Relaxed structures: F-43m InSb(110) on Fm-3m CaTe(100)

2 cells of InSb(110) on 3 of CaTe(100), with [1-10] along [011]; the film is strained by +3.3% and −2.6% in the plane and −0.8% along its normal. The learned potential PET-MAD placed the film on the substrate, for up to three pairs of terminations. DFT then relaxed up to 6 Å on each side of the interface, with the rest of the substrate held and the rest of the film rigid, and the same atoms of each slab alone.

The interface (18 Ca, 20 In, 20 Sb and 18 Te atoms), relaxed in r2SCAN+rVV10:
76
Lattice="4.497 0 0 0 13.491 0 0 0 53.76" pbc="T T F"
Te 0.003 -0.001 6.956
Te 0.003 4.496 6.956
Te 0.003 8.993 6.956
Ca 2.253 2.248 7.12
Ca 2.253 6.745 7.12
Ca 2.253 11.242 7.12
Ca 0.007 0.003 10.161
Te 2.251 2.25 10.213
Ca 0.007 4.5 10.161
Te 2.251 6.747 10.213
Ca 0.007 8.997 10.161
Te 2.251 11.244 10.213
Te 0 0 13.366
Ca 2.248 2.248 13.366
Te 0 4.497 13.366
Ca 2.248 6.745 13.366
Te 0 8.994 13.366
Ca 2.248 11.242 13.366
Ca 0 0 16.546
Te 2.248 2.248 16.546
Ca 0 4.497 16.546
Te 2.248 6.745 16.546
Ca 0 8.994 16.546
Te 2.248 11.242 16.546
Te 0.001 8.974 19.635
Te 0.001 0.031 19.705
Ca 2.25 6.753 19.736
Ca 2.25 11.236 19.68
Ca 2.25 2.233 19.782
Te 0.001 4.471 19.805
Ca 0.003 9.07 22.718
Te 2.252 11.189 22.753
Ca 0.003 13.37 22.838
Te 2.252 6.863 22.927
Ca 0.004 4.515 22.981
Te 2.252 2.185 23.292
Sb 0.004 12.549 25.853
Sb 0.004 5.538 25.969
In 2.252 0.714 26.112
In 2.253 7.114 26.331
Sb 2.255 9.253 28.204
In 0.007 10.998 28.204
Sb 2.254 2.487 28.299
In 0.006 4.134 28.363
In 2.254 0.818 30.557
Sb 0.004 5.859 30.557
In 2.254 7.563 30.557
Sb 0.004 12.604 30.557
Sb 2.252 2.486 32.846
In 0.005 4.191 32.846
Sb 2.252 9.232 32.846
In 0.005 10.936 32.846
In 2.254 0.818 35.135
Sb 0.004 5.859 35.135
In 2.254 7.563 35.135
Sb 0.004 12.604 35.135
Sb 2.252 2.486 37.424
In 0.005 4.191 37.423
Sb 2.252 9.232 37.424
In 0.005 10.936 37.423
In 2.254 0.818 39.712
Sb 0.004 5.859 39.713
In 2.254 7.563 39.712
Sb 0.004 12.604 39.713
Sb 2.252 2.486 42.002
In 0.005 4.191 42.001
Sb 2.252 9.232 42.002
In 0.005 10.936 42.001
Sb 0.009 5.908 44.261
Sb 0.009 12.653 44.261
In 2.26 0.871 44.35
In 2.26 7.617 44.35
In 0.001 3.715 45.986
In 0.001 10.461 45.986
Sb 2.25 2.299 46.822
Sb 2.25 9.045 46.822

The strained slab of F-43m InSb(110) alone (20 In and 20 Sb atoms), relaxed in r2SCAN+rVV10:
40
Lattice="4.497 0 0 0 13.491 0 0 0 34.56" pbc="T T F"
Sb 0 5.646 6.72
Sb 0 12.392 6.72
In 2.248 0.321 7.568
In 2.248 7.066 7.568
In 0.003 4.234 9.191
In 0.003 10.98 9.191
Sb 2.252 2.518 9.3
Sb 2.252 9.263 9.3
In 2.252 0.795 11.557
Sb 0.002 5.836 11.557
In 2.252 7.541 11.557
Sb 0.002 12.582 11.557
Sb 2.25 2.463 13.846
In 0.003 4.168 13.846
Sb 2.25 9.209 13.846
In 0.003 10.913 13.846
In 2.252 0.795 16.135
Sb 0.002 5.836 16.135
In 2.252 7.541 16.135
Sb 0.002 12.582 16.135
Sb 2.25 2.463 18.424
In 0.003 4.168 18.423
Sb 2.25 9.209 18.424
In 0.003 10.913 18.423
In 2.252 0.795 20.712
Sb 0.002 5.836 20.713
In 2.252 7.541 20.712
Sb 0.002 12.582 20.713
Sb 2.25 2.463 23.002
In 0.003 4.168 23.001
Sb 2.25 9.209 23.002
In 0.003 10.913 23.001
Sb 0.007 5.885 25.261
Sb 0.007 12.63 25.261
In 2.257 0.848 25.35
In 2.257 7.594 25.35
In 4.496 3.692 26.986
In 4.496 10.438 26.986
Sb 2.248 2.276 27.822
Sb 2.248 9.022 27.822
